Relaxed structures from a DFT study of the reaction Hf-N-H* + TaCl5 → Hf-N-TaCl4* + HCl (next cycle's ligand exchange; following N-H* + HfCl4 → N-HfCl3* + HCl and then N-HfCl3* + NH3 → N-HfCl2(NH2)* + HCl and then N-HfCl2(NH2)* + NH3 → N-HfCl(NH2)2* + HCl and then N-HfCl(NH2)2* + NH3 → N-Hf(NH2)3* + HCl; the grafted Hf is bonded to one N and two NH2 of the surface) on β-Si3N4(0001) with 6.0 NH2 and 6.0 NH per nm²

They can include metastable forms and reference structures, such as a clean host or a free molecule. Learned potentials proposed many of the starting structures, and made any amorphous part.

A slab (Cl5H50HfN72Si45Ta), relaxed in r2SCAN+rVV10 with the first 60 atoms held:
174
Lattice="13.1581 0 0 -6.5791 11.3953 0 0 0 27.5" pbc="T T F"
H 10.907 0.976 6
H 6.859 1.361 6
H 1.971 1.461 6
H 4.328 4.775 6
H 0.28 5.159 6
H 8.55 5.26 6
H -2.251 8.573 6
H 6.859 8.958 6
H 1.971 9.058 6
H 4.546 1.866 6.36
H -0.657 2.727 6.36
H 9.268 3.005 6.359
H -2.033 5.664 6.36
H 5.922 6.525 6.36
H 2.69 6.803 6.359
H 4.546 9.463 6.36
H -0.657 10.323 6.36
H -3.89 10.602 6.359
N 8.772 0 7.197
Si 10.487 0.212 7.197
Si 7.731 1.378 7.197
Si 1.52 2.207 7.197
N -0.203 2.392 7.197
N 4.609 2.426 7.197
N 8.752 2.779 7.197
N 2.193 3.798 7.197
Si 3.908 4.011 7.197
Si 1.152 5.177 7.197
Si 8.099 6.006 7.197
N -1.97 6.225 7.197
N 6.376 6.19 7.197
N 2.173 6.577 7.197
N -4.386 7.597 7.197
Si -2.672 7.809 7.197
Si 7.731 8.975 7.197
Si 1.52 9.804 7.197
N -0.203 9.989 7.197
N 4.609 10.023 7.197
N -4.406 10.375 7.197
N 4.386 0 8.649
N 10.985 1.02 8.649
N 1.97 1.372 8.649
N 6.782 1.406 8.649
Si 5.059 1.591 8.649
Si -1.152 2.42 8.649
Si 9.251 3.586 8.649
N -2.193 3.798 8.649
N 4.406 4.818 8.649
N 0.203 5.205 8.649
N 8.549 5.171 8.649
Si -1.52 5.39 8.649
Si 5.427 6.218 8.649
Si 2.672 7.384 8.649
N 4.386 7.597 8.649
N -2.173 8.617 8.649
N 1.97 8.969 8.649
N 6.782 9.003 8.649
Si 5.059 9.188 8.649
Si -1.152 10.017 8.649
Si -3.908 11.183 8.649
Si 10.485 0.203 10.098
Si 7.737 1.386 10.105
Si 1.506 2.204 10.097
N -0.22 2.388 10.092
N 4.622 2.411 10.101
N 8.76 2.789 10.09
N 2.19 3.795 10.117
Si 3.91 3.994 10.099
Si 1.16 5.185 10.098
Si 8.086 6.011 10.098
N -1.955 6.223 10.1
N 6.36 6.189 10.094
N 2.181 6.587 10.094
N -4.381 7.598 10.121
Si -2.663 7.809 10.107
Si 7.738 8.982 10.096
Si 1.496 9.805 10.084
N -0.231 9.983 10.133
N 4.612 10.012 10.09
N -4.389 10.38 10.099
N 2.188 11.392 10.115
N 10.965 1.014 11.549
N 1.966 1.372 11.537
Si 9.263 3.614 11.533
N 4.395 4.805 11.547
N 8.533 5.177 11.546
N 1.982 8.979 11.521
N 6.781 8.98 11.535
Si 5.067 9.178 11.54
N 6.805 1.404 11.567
Si 5.085 1.584 11.564
Si -1.168 2.404 11.551
N -2.181 3.812 11.641
N 0.221 5.226 11.551
Si -1.494 5.398 11.561
Si 5.41 6.198 11.551
Si 2.666 7.392 11.554
N -2.192 8.612 11.584
Si -3.9 11.193 11.559
N 4.381 7.589 11.655
Si -1.145 9.998 11.651
N -2.181 11.394 11.676
N -0.162 2.39 12.928
N 4.595 2.472 12.936
N 8.77 2.76 12.912
N 6.398 6.176 12.944
Si 1.514 9.854 12.927
N 4.567 10.075 12.905
N -4.431 10.299 12.92
Si 10.461 0.238 13.023
Si 7.73 1.42 13.046
Si 1.536 2.201 12.996
Si 3.901 4.023 13.014
Si 1.141 5.136 13.015
Si 8.091 5.976 13.016
N -2.005 6.266 12.956
N 2.166 6.527 12.963
Si -2.742 7.8 12.998
Si 7.69 8.948 13.007
N 8.747 0.023 13.141
N 2.201 3.787 13.131
N 8.723 7.573 13.136
N -0.184 9.9 13.084
H -0.485 3.077 13.611
H 2.97 6.38 13.582
H 6.049 6.834 13.638
H 4.343 1.868 13.71
H 9.455 2.841 13.654
H -2.374 5.619 13.65
H 4.535 9.491 13.729
H -4.131 10.73 13.787
H 1.889 7.973 14.193
N 2.052 1.354 14.391
N 4.291 4.93 14.434
N 0.136 4.973 14.404
N 8.664 5.189 14.446
N 6.699 8.904 14.424
N 1.848 8.977 14.401
N 10.92 0.952 14.508
H 11.837 1.351 14.633
N 6.978 1.66 14.564
H 6.506 2.556 14.627
H 5.266 5.13 14.603
N -2.311 8.537 14.577
H 8.32 4.264 14.657
H -0.42 5.767 14.695
H 6.258 9.779 14.68
H 1.463 0.631 14.779
H 4.429 0.099 14.882
H -3.033 9.198 14.872
H 6.35 0.977 14.982
H 2.648 9.234 14.962
H 10.24 1.338 15.142
H 2.368 1.929 15.163
H 0.615 4.577 15.203
H -2.394 7.768 15.244
H 7.216 8.581 15.234
Hf -0.32 9.442 15.203
H 3.855 4.57 15.275
H 8.617 5.77 15.274
H 0.896 7.001 15.699
N -1.63 11.16 15.698
H 1.722 11.344 15.8
N 0.142 7.599 16.006
N 1.185 10.739 16.42
Cl -4.432 10.413 16.611
H -0.271 7.183 16.83
H 1.829 10.151 16.939
Cl 3.373 2.254 17.142
H 0.735 11.357 17.102
Ta 4.182 0.06 17.458
Cl -1.374 9.253 17.812
Cl 6.071 1.041 18.508
Cl -3.427 11.156 19.575

A slab (Cl5H50HfN72Si45Ta), relaxed in r2SCAN+rVV10 with the first 60 atoms held:
174
Lattice="13.1581 0 0 -6.5791 11.3953 0 0 0 27.5" pbc="T T F"
H 10.907 0.976 6
H 6.859 1.361 6
H 1.971 1.461 6
H 4.328 4.775 6
H 0.28 5.159 6
H 8.55 5.26 6
H -2.251 8.573 6
H 6.859 8.958 6
H 1.971 9.058 6
H 4.546 1.866 6.36
H -0.657 2.727 6.36
H 9.268 3.005 6.359
H -2.033 5.664 6.36
H 5.922 6.525 6.36
H 2.69 6.803 6.359
H 4.546 9.463 6.36
H -0.657 10.323 6.36
H -3.89 10.602 6.359
N 8.772 0 7.197
Si 10.487 0.212 7.197
Si 7.731 1.378 7.197
Si 1.52 2.207 7.197
N -0.203 2.392 7.197
N 4.609 2.426 7.197
N 8.752 2.779 7.197
N 2.193 3.798 7.197
Si 3.908 4.011 7.197
Si 1.152 5.177 7.197
Si 8.099 6.006 7.197
N -1.97 6.225 7.197
N 6.376 6.19 7.197
N 2.173 6.577 7.197
N -4.386 7.597 7.197
Si -2.672 7.809 7.197
Si 7.731 8.975 7.197
Si 1.52 9.804 7.197
N -0.203 9.989 7.197
N 4.609 10.023 7.197
N -4.406 10.375 7.197
N 4.386 0 8.649
N 10.985 1.02 8.649
N 1.97 1.372 8.649
N 6.782 1.406 8.649
Si 5.059 1.591 8.649
Si -1.152 2.42 8.649
Si 9.251 3.586 8.649
N -2.193 3.798 8.649
N 4.406 4.818 8.649
N 0.203 5.205 8.649
N 8.549 5.171 8.649
Si -1.52 5.39 8.649
Si 5.427 6.218 8.649
Si 2.672 7.384 8.649
N 4.386 7.597 8.649
N -2.173 8.617 8.649
N 1.97 8.969 8.649
N 6.782 9.003 8.649
Si 5.059 9.188 8.649
Si -1.152 10.017 8.649
Si -3.908 11.183 8.649
Si 10.485 0.203 10.096
Si 7.737 1.387 10.105
Si 1.507 2.205 10.096
N -0.218 2.389 10.091
N 4.622 2.411 10.1
N 8.761 2.789 10.091
N 2.19 3.796 10.116
Si 3.91 3.994 10.099
Si 1.16 5.185 10.098
Si 8.086 6.009 10.099
N -1.955 6.223 10.1
N 6.36 6.19 10.094
N 2.181 6.588 10.094
N -4.381 7.597 10.122
Si -2.663 7.808 10.107
Si 7.739 8.981 10.095
Si 1.495 9.805 10.085
N -0.231 9.983 10.134
N 4.61 10.012 10.09
N -4.39 10.379 10.099
N 2.188 11.392 10.116
N 10.969 1.013 11.545
N 1.969 1.374 11.535
Si -1.165 2.406 11.549
Si 9.262 3.61 11.539
N 4.395 4.807 11.546
N 8.53 5.172 11.547
N 1.98 8.98 11.524
N 6.78 8.981 11.532
Si 5.066 9.178 11.54
N 6.804 1.403 11.567
Si 5.084 1.584 11.565
N -2.181 3.809 11.64
N 0.22 5.226 11.552
Si -1.495 5.396 11.562
Si 5.411 6.199 11.551
Si 2.665 7.393 11.554
N -2.192 8.611 11.585
Si -3.902 11.194 11.559
N 4.38 7.59 11.657
Si -1.147 9.999 11.652
N -2.183 11.394 11.678
N -0.158 2.386 12.923
N 4.595 2.474 12.935
N 8.776 2.757 12.923
N 6.398 6.176 12.944
Si 1.513 9.856 12.929
N 4.566 10.073 12.909
N -4.438 10.301 12.919
Si 10.466 0.242 13.014
Si 7.731 1.419 13.043
Si 1.54 2.203 12.994
Si 3.902 4.025 13.014
Si 1.14 5.137 13.016
Si 8.092 5.973 13.018
N -2.005 6.264 12.955
N 2.164 6.53 12.964
Si -2.744 7.797 12.996
Si 7.688 8.945 13.003
N 8.753 0.022 13.142
N 2.202 3.79 13.13
N 8.721 7.572 13.131
N -0.186 9.905 13.086
H 9.514 2.74 13.623
H -0.496 3.05 13.62
H -2.385 5.618 13.646
H 2.968 6.383 13.583
H 6.049 6.834 13.639
H 4.339 1.871 13.708
H 4.513 9.477 13.724
H -4.122 10.716 13.787
H 1.874 7.974 14.193
N 10.9 1.085 14.442
N 2.064 1.363 14.388
N 4.292 4.932 14.434
N 0.138 4.977 14.406
N 8.676 5.193 14.442
N 6.692 8.893 14.418
N 1.838 8.977 14.404
N 6.965 1.639 14.559
H 8.408 4.237 14.62
H 5.267 5.127 14.605
N -2.318 8.531 14.576
H 11.859 1.31 14.655
H 6.558 2.562 14.657
H -0.428 5.763 14.693
H 6.257 9.772 14.67
H 1.49 0.626 14.774
H 4.397 0.086 14.893
H 6.281 0.983 14.933
H -3.045 9.185 14.876
H 2.638 9.226 14.968
H 2.372 1.941 15.16
H 0.612 4.579 15.207
H -2.395 7.758 15.239
H 7.212 8.574 15.228
Hf -0.334 9.444 15.204
H 10.321 1.014 15.263
H 3.854 4.572 15.274
H 8.602 5.748 15.285
H 0.888 7.01 15.706
N -1.66 11.152 15.709
H 8.072 0.123 15.83
N 0.138 7.611 16.016
N 1.136 10.769 16.427
Cl -4.476 10.412 16.574
H -0.277 7.193 16.838
H 1.913 10.248 16.817
Cl 3.369 2.239 17.157
H 0.678 11.248 17.209
Ta 4.142 0.029 17.469
Cl -1.447 9.216 17.818
Cl 6.014 0.965 18.583
Cl -3.541 11.14 19.552

A slab (Cl5H50HfN72Si45Ta), relaxed in r2SCAN+rVV10 with the first 60 atoms held:
174
Lattice="13.1581 0 0 -6.5791 11.3953 0 0 0 27.5" pbc="T T F"
H 10.907 0.976 6
H 6.859 1.361 6
H 1.971 1.461 6
H 4.328 4.775 6
H 0.28 5.159 6
H 8.55 5.26 6
H -2.251 8.573 6
H 6.859 8.958 6
H 1.971 9.058 6
H 4.546 1.866 6.36
H -0.657 2.727 6.36
H 9.268 3.005 6.359
H -2.033 5.664 6.36
H 5.922 6.525 6.36
H 2.69 6.803 6.359
H 4.546 9.463 6.36
H -0.657 10.323 6.36
H -3.89 10.602 6.359
N 8.772 0 7.197
Si 10.487 0.212 7.197
Si 7.731 1.378 7.197
Si 1.52 2.207 7.197
N -0.203 2.392 7.197
N 4.609 2.426 7.197
N 8.752 2.779 7.197
N 2.193 3.798 7.197
Si 3.908 4.011 7.197
Si 1.152 5.177 7.197
Si 8.099 6.006 7.197
N -1.97 6.225 7.197
N 6.376 6.19 7.197
N 2.173 6.577 7.197
N -4.386 7.597 7.197
Si -2.672 7.809 7.197
Si 7.731 8.975 7.197
Si 1.52 9.804 7.197
N -0.203 9.989 7.197
N 4.609 10.023 7.197
N -4.406 10.375 7.197
N 4.386 0 8.649
N 10.985 1.02 8.649
N 1.97 1.372 8.649
N 6.782 1.406 8.649
Si 5.059 1.591 8.649
Si -1.152 2.42 8.649
Si 9.251 3.586 8.649
N -2.193 3.798 8.649
N 4.406 4.818 8.649
N 0.203 5.205 8.649
N 8.549 5.171 8.649
Si -1.52 5.39 8.649
Si 5.427 6.218 8.649
Si 2.672 7.384 8.649
N 4.386 7.597 8.649
N -2.173 8.617 8.649
N 1.97 8.969 8.649
N 6.782 9.003 8.649
Si 5.059 9.188 8.649
Si -1.152 10.017 8.649
Si -3.908 11.183 8.649
N 8.767 0.001 10.122
Si 10.487 0.205 10.1
Si 7.735 1.39 10.107
Si 1.512 2.202 10.106
N -0.215 2.379 10.097
N 4.61 2.411 10.1
N 8.764 2.789 10.089
N 2.189 3.794 10.112
Si 3.906 4 10.096
Si 1.162 5.186 10.099
Si 8.083 6.008 10.096
N -1.956 6.223 10.097
N 6.358 6.188 10.094
N 2.18 6.591 10.095
N 8.77 7.596 10.113
Si -2.672 7.805 10.1
Si 7.733 8.981 10.096
Si 1.503 9.805 10.091
N -0.225 9.976 10.122
N 4.609 10.014 10.091
N -4.395 10.38 10.099
Si 9.273 3.615 11.531
N 4.376 4.822 11.539
N 8.532 5.171 11.542
Si 5.405 6.201 11.547
N 1.993 8.987 11.535
N 6.773 8.982 11.533
Si 5.062 9.181 11.543
N 10.979 1.006 11.556
N 1.978 1.376 11.565
N 6.8 1.413 11.572
Si 5.074 1.583 11.559
Si -1.158 2.403 11.557
N -2.17 3.809 11.633
N 0.228 5.228 11.553
Si -1.486 5.397 11.555
Si 2.667 7.398 11.557
N -2.217 8.617 11.572
Si -1.145 9.985 11.625
Si -3.899 11.184 11.56
N -2.178 11.384 11.65
N 4.382 7.595 11.656
N -0.159 2.402 12.949
N 4.567 2.452 12.939
N 8.798 2.754 12.911
N 6.394 6.168 12.938
N -1.995 6.27 12.936
N 4.564 10.069 12.922
N -4.425 10.318 12.947
Si 10.456 0.236 13.022
Si 7.746 1.423 13.032
Si 1.542 2.225 13.015
Si 3.906 4.019 13.007
Si 1.145 5.162 13.023
Si 8.09 5.977 13.008
N 2.167 6.549 12.967
Si -2.753 7.785 12.979
Si 7.695 8.963 12.997
Si 1.497 9.84 12.951
N -0.193 9.886 13.041
N 2.205 3.806 13.107
N 8.708 7.579 13.1
N 8.744 0.013 13.153
H 9.543 2.72 13.604
H -0.489 3.113 13.606
H 2.961 6.422 13.6
H 6.037 6.809 13.643
H 5.136 2.171 13.741
H -2.264 5.638 13.685
H 4.439 9.454 13.715
H -4.53 10.985 13.721
H -2.205 11.389 13.944
H 1.81 7.991 14.332
N 10.869 1.098 14.444
N 4.327 4.889 14.437
N 0.164 5.026 14.43
N 8.672 5.208 14.437
N 6.733 8.934 14.435
N 1.901 1.351 14.479
N 6.843 1.659 14.47
N 1.772 9.003 14.477
H 11.808 1.412 14.621
H 8.459 4.235 14.592
H 5.305 5.074 14.608
N -2.375 8.473 14.583
H 6.232 9.774 14.687
H 6.832 2.598 14.845
H -0.214 5.897 14.81
H -3.171 9.036 14.863
N -1.995 11.204 14.924
H 2.7 1.68 15.005
H 1.113 1.264 15.108
H 2.521 9.293 15.091
H 6.956 0.996 15.238
H 0.666 4.564 15.18
H -2.365 7.667 15.206
H 7.196 8.55 15.248
Hf -0.423 9.503 15.172
H 4.966 0.663 15.327
H 10.311 1.003 15.279
H 3.877 4.552 15.278
H 8.568 5.739 15.29
H -2.869 11.051 15.411
N -0.109 7.607 16.002
H 0.833 7.321 16.246
H 1.583 11.026 16.29
N 0.58 10.89 16.405
H -0.69 7.315 16.781
Cl 5.242 1.819 17.381
Cl -1.83 9.754 17.492
Ta 0.036 11.372 18.231
Cl 8.329 1.478 18.595
Cl 1.249 9.618 19.179
Cl 5.302 0.119 20.176

A slab (Cl5H50HfN72Si45Ta), relaxed in r2SCAN+rVV10 with the first 60 atoms held:
174
Lattice="13.1581 0 0 -6.5791 11.3953 0 0 0 27.5" pbc="T T F"
H 10.907 0.976 6
H 6.859 1.361 6
H 1.971 1.461 6
H 4.328 4.775 6
H 0.28 5.159 6
H 8.55 5.26 6
H -2.251 8.573 6
H 6.859 8.958 6
H 1.971 9.058 6
H 4.546 1.866 6.36
H -0.657 2.727 6.36
H 9.268 3.005 6.359
H -2.033 5.664 6.36
H 5.922 6.525 6.36
H 2.69 6.803 6.359
H 4.546 9.463 6.36
H -0.657 10.323 6.36
H -3.89 10.602 6.359
N 8.772 0 7.197
Si 10.487 0.212 7.197
Si 7.731 1.378 7.197
Si 1.52 2.207 7.197
N -0.203 2.392 7.197
N 4.609 2.426 7.197
N 8.752 2.779 7.197
N 2.193 3.798 7.197
Si 3.908 4.011 7.197
Si 1.152 5.177 7.197
Si 8.099 6.006 7.197
N -1.97 6.225 7.197
N 6.376 6.19 7.197
N 2.173 6.577 7.197
N -4.386 7.597 7.197
Si -2.672 7.809 7.197
Si 7.731 8.975 7.197
Si 1.52 9.804 7.197
N -0.203 9.989 7.197
N 4.609 10.023 7.197
N -4.406 10.375 7.197
N 4.386 0 8.649
N 10.985 1.02 8.649
N 1.97 1.372 8.649
N 6.782 1.406 8.649
Si 5.059 1.591 8.649
Si -1.152 2.42 8.649
Si 9.251 3.586 8.649
N -2.193 3.798 8.649
N 4.406 4.818 8.649
N 0.203 5.205 8.649
N 8.549 5.171 8.649
Si -1.52 5.39 8.649
Si 5.427 6.218 8.649
Si 2.672 7.384 8.649
N 4.386 7.597 8.649
N -2.173 8.617 8.649
N 1.97 8.969 8.649
N 6.782 9.003 8.649
Si 5.059 9.188 8.649
Si -1.152 10.017 8.649
Si -3.908 11.183 8.649
N 8.776 0.003 10.12
Si 10.496 0.204 10.103
Si 7.74 1.39 10.094
Si 1.507 2.208 10.108
N -0.221 2.398 10.103
N 4.614 2.417 10.094
N 8.762 2.793 10.099
N 2.189 3.8 10.127
Si 3.909 4.001 10.102
Si 1.154 5.187 10.106
Si 8.086 6.004 10.101
N -1.958 6.217 10.105
N 6.361 6.18 10.094
N 2.183 6.583 10.093
N -4.382 7.592 10.115
Si -2.666 7.804 10.097
Si 7.736 8.974 10.096
Si 1.508 9.809 10.086
N -0.215 9.995 10.098
N 4.617 10.01 10.097
N -4.404 10.382 10.096
N 6.787 1.4 11.542
Si 5.066 1.58 11.547
N -2.188 8.634 11.541
N 1.992 8.971 11.521
N 6.784 8.95 11.535
Si 5.078 9.164 11.543
N 4.376 0.005 11.626
N 10.993 1.01 11.556
N 1.962 1.387 11.57
Si -1.164 2.419 11.57
Si 9.239 3.603 11.567
N 4.411 4.791 11.561
N 0.215 5.233 11.567
N 8.532 5.176 11.554
Si -1.504 5.407 11.58
Si 5.421 6.194 11.558
Si 2.674 7.39 11.55
Si -1.146 10.028 11.581
Si -3.92 11.194 11.555
N -2.197 3.815 11.678
N 4.388 7.58 11.651
N 4.57 2.443 12.946
N 8.722 2.716 12.942
N 6.419 6.195 12.944
Si 1.511 9.82 12.936
N 4.603 10.056 12.924
N -4.465 10.346 12.937
Si 10.494 0.221 13.018
Si 7.728 1.327 12.985
Si 1.526 2.223 13.028
N -0.169 2.429 12.963
Si 3.9 4.019 13.028
Si 1.147 5.172 13.031
Si 8.115 6.004 13.02
N -1.987 6.302 12.98
N 2.17 6.549 12.957
Si -2.695 7.856 12.985
Si 7.708 8.954 13.005
N -0.165 10.017 12.959
N 8.767 7.599 13.13
N 2.214 11.376 13.12
N 2.197 3.81 13.15
H 9.469 2.682 13.635
H -0.495 3.142 13.617
H -2.45 5.674 13.642
H 2.946 6.466 13.617
H 4.326 1.802 13.694
H 6.055 6.829 13.652
H 4.522 9.456 13.735
H -4.687 11.027 13.68
H -2.958 9.683 14.154
N 10.875 1.092 14.447
N 6.76 1.192 14.435
N 4.325 4.912 14.441
N 0.168 5.069 14.438
N 8.692 5.198 14.414
H 1.601 8.027 14.423
N -2.304 8.909 14.364
N 1.862 1.29 14.45
H 6.072 1.927 14.548
N 6.759 8.918 14.452
N 1.68 9.04 14.499
H 11.824 1.366 14.643
H 8.397 4.257 14.615
H 5.303 5.088 14.624
H -0.597 5.7 14.611
H 6.297 9.78 14.708
H 2.796 1.083 14.805
H 2.483 9.269 15.07
Hf -0.505 10.241 15.052
H 1.25 1.487 15.23
H -2.712 8.484 15.199
H 7.288 8.578 15.247
H 10.342 0.881 15.279
H 7.351 1.131 15.271
H 3.838 4.632 15.281
H 0.597 4.752 15.295
H 8.845 5.738 15.254
N 4.475 0.011 15.729
H -0.367 7.611 15.969
H -2.866 10.93 16.207
H 4.7 0.82 16.301
N -0.584 8.436 16.526
N 0.868 10.925 16.55
Cl -2.219 5.907 16.768
H 1.738 10.483 16.82
H 0.291 8.718 16.969
Cl -3.799 8.742 17.272
H 0.484 11.318 17.404
Ta -1.797 7.776 18.193
Cl 0.144 6.761 19.008
Cl -1.293 9.819 19.147
Cl -3.022 6.879 19.942

A slab (Cl4H49HfN72Si45Ta), relaxed in r2SCAN+rVV10 with the first 60 atoms held:
172
Lattice="13.1581 0 0 -6.5791 11.3953 0 0 0 27.5" pbc="T T F"
H 10.907 0.976 6
H 6.859 1.361 6
H 1.971 1.461 6
H 4.328 4.775 6
H 0.28 5.159 6
H 8.55 5.26 6
H -2.251 8.573 6
H 6.859 8.958 6
H 1.971 9.058 6
H 4.546 1.866 6.36
H -0.657 2.727 6.36
H 9.268 3.005 6.359
H -2.033 5.664 6.36
H 5.922 6.525 6.36
H 2.69 6.803 6.359
H 4.546 9.463 6.36
H -0.657 10.323 6.36
H -3.89 10.602 6.359
N 8.772 0 7.197
Si 10.487 0.212 7.197
Si 7.731 1.378 7.197
Si 1.52 2.207 7.197
N -0.203 2.392 7.197
N 4.609 2.426 7.197
N 8.752 2.779 7.197
N 2.193 3.798 7.197
Si 3.908 4.011 7.197
Si 1.152 5.177 7.197
Si 8.099 6.006 7.197
N -1.97 6.225 7.197
N 6.376 6.19 7.197
N 2.173 6.577 7.197
N -4.386 7.597 7.197
Si -2.672 7.809 7.197
Si 7.731 8.975 7.197
Si 1.52 9.804 7.197
N -0.203 9.989 7.197
N 4.609 10.023 7.197
N -4.406 10.375 7.197
N 4.386 0 8.649
N 10.985 1.02 8.649
N 1.97 1.372 8.649
N 6.782 1.406 8.649
Si 5.059 1.591 8.649
Si -1.152 2.42 8.649
Si 9.251 3.586 8.649
N -2.193 3.798 8.649
N 4.406 4.818 8.649
N 0.203 5.205 8.649
N 8.549 5.171 8.649
Si -1.52 5.39 8.649
Si 5.427 6.218 8.649
Si 2.672 7.384 8.649
N 4.386 7.597 8.649
N -2.173 8.617 8.649
N 1.97 8.969 8.649
N 6.782 9.003 8.649
Si 5.059 9.188 8.649
Si -1.152 10.017 8.649
Si -3.908 11.183 8.649
N 8.777 0.007 10.109
Si 10.497 0.206 10.098
Si 7.739 1.389 10.099
Si 1.513 2.213 10.105
N -0.214 2.41 10.095
N 4.618 2.414 10.1
N 8.759 2.796 10.106
N 2.191 3.803 10.123
Si 3.911 4 10.106
Si 1.152 5.188 10.107
Si 8.083 6.004 10.101
N -1.958 6.22 10.105
N 6.358 6.178 10.098
N 2.179 6.585 10.098
N 8.774 7.591 10.111
Si -2.67 7.804 10.091
Si 7.734 8.974 10.093
Si 1.515 9.811 10.085
N -0.211 9.991 10.094
N 4.613 10.011 10.093
N -4.404 10.381 10.096
N 11.012 1.023 11.537
N -2.202 8.642 11.534
N 6.771 8.94 11.521
N 2.02 8.983 11.516
Si 5.066 9.157 11.536
N 4.381 -0.001 11.642
N 1.979 1.393 11.562
N 6.789 1.395 11.558
Si 5.066 1.581 11.56
Si -1.152 2.435 11.562
Si 9.237 3.607 11.575
N 4.412 4.785 11.565
N 0.21 5.229 11.567
N 8.532 5.18 11.558
Si -1.506 5.418 11.584
Si 5.416 6.188 11.564
Si 2.664 7.387 11.563
Si -1.141 10.02 11.573
Si -3.92 11.195 11.554
N -2.2 3.823 11.687
N 4.38 7.573 11.661
N -0.155 2.43 12.949
Si 1.552 9.843 12.927
N -0.134 9.979 12.931
N 4.619 10.061 12.917
N -4.51 10.362 12.927
N 8.831 0.011 13.045
Si 10.524 0.233 12.99
Si 7.749 1.325 12.989
Si 1.539 2.229 13.019
N 4.604 2.448 12.969
N 8.708 2.742 12.969
Si 3.912 4.023 13.046
Si 1.141 5.167 13.035
Si 8.105 6.008 13.018
N 6.411 6.177 12.954
N -1.993 6.325 12.986
N 2.121 6.576 12.975
Si -2.729 7.871 12.971
Si 7.677 8.96 12.995
N 2.209 3.816 13.136
N 8.74 7.607 13.114
H 9.475 2.685 13.64
H -0.457 3.152 13.608
H -2.483 5.697 13.632
H 4.354 1.81 13.721
H 2.852 6.562 13.686
H 6.034 6.797 13.666
H 4.479 9.454 13.713
H -4.746 11.048 13.664
H -3.115 9.706 14.133
N -2.42 8.97 14.34
N 10.909 1.112 14.421
N 1.874 1.295 14.442
N 0.145 4.964 14.424
N 8.728 5.234 14.426
N 6.736 8.913 14.444
N 6.886 1.065 14.527
N 4.315 4.909 14.459
H 11.87 1.386 14.567
H 8.44 4.289 14.625
H -0.671 5.528 14.59
N 1.833 9.292 14.551
H 6.111 1.703 14.678
H 5.277 5.084 14.696
H 6.251 9.758 14.71
H 2.818 1.066 14.758
H 1.734 8.326 14.838
H -0.404 7.312 14.862
Hf -0.552 10.054 14.987
H 2.603 9.705 15.057
H 1.329 1.585 15.244
H -2.719 8.53 15.215
H 7.244 8.55 15.241
H 10.475 0.807 15.28
H 7.551 1.237 15.28
H 0.619 4.791 15.301
H 3.746 4.751 15.278
H 8.768 5.793 15.267
N -0.351 7.992 15.611
N -2.083 11.39 15.61
H -2.86 10.955 16.103
H 4.774 0.77 16.206
N 0.297 10.097 17.064
H 1.292 10.194 17.243
Cl 2.223 7.529 17.306
Ta -0.14 7.946 17.494
Cl -0.653 5.675 17.748
Cl -2.43 8.668 17.803
H -0.175 10.674 17.753
Cl 0.23 8.482 19.802
